Relaxed crystal structures

SmThPo6 (Amm2), relaxed in r2SCAN+D4:
{"group": "Amm2", "cell": {"a": 4.591, "b": 4.59, "c": 26.376}, "sites": [["Sm", "2a", 0, 0, 0], ["Th", "2b", 0.5, 0, 0.3334], ["Po", "2a", 0, 0, 0.2402], ["Po", "2a", 0, 0, 0.5938], ["Po", "2a", 0, 0, 0.8727], ["Po", "2b", 0.5, 0, 0.0941], ["Po", "2b", 0.5, 0, 0.4604], ["Po", "2b", 0.5, 0, 0.7402]]}

CuTa2S4 (P3m1), relaxed in r2SCAN+D4:
{"group": "P3m1", "cell": {"a": 3.351, "c": 12.745}, "sites": [["Cu", "1a", 0, 0, 0], ["Ta", "1a", 0, 0, 0.2249], ["Ta", "1b", "1/3", "2/3", 0.7068], ["S", "1a", 0, 0, 0.5886], ["S", "1a", 0, 0, 0.8289], ["S", "1b", "1/3", "2/3", 0.0993], ["S", "1b", "1/3", "2/3", 0.3438]]}

CuTa2S4 (Pnma), relaxed in r2SCAN+D4:
{"group": "Pnma", "cell": {"a": 11.574, "b": 3.345, "c": 12.873}, "sites": [["Cu", "4c", 0.7065, 0.25, 0.9655], ["Ta", "4c", 0.0347, 0.25, 0.2493], ["Ta", "4c", 0.7015, 0.25, 0.7512], ["S", "4c", 0.2035, 0.25, 0.1294], ["S", "4c", 0.2084, 0.25, 0.3651], ["S", "4c", 0.5359, 0.25, 0.8749], ["S", "4c", 0.5431, 0.25, 0.6278]]}

Nd2Te5 (Cmcm), relaxed in r2SCAN+D4:
{"group": "Cmcm", "cell": {"a": 4.441, "b": 44.811, "c": 4.398}, "sites": [["Nd", "4c", 0, 0.099, 0.25], ["Nd", "4c", 0, 0.3069, 0.25], ["Te", "4c", 0, 0.1733, 0.25], ["Te", "4c", 0, 0.3793, 0.25], ["Te", "4c", 0, 0.5427, 0.25], ["Te", "4c", 0, 0.7501, 0.25], ["Te", "4c", 0, 0.9575, 0.25]]}
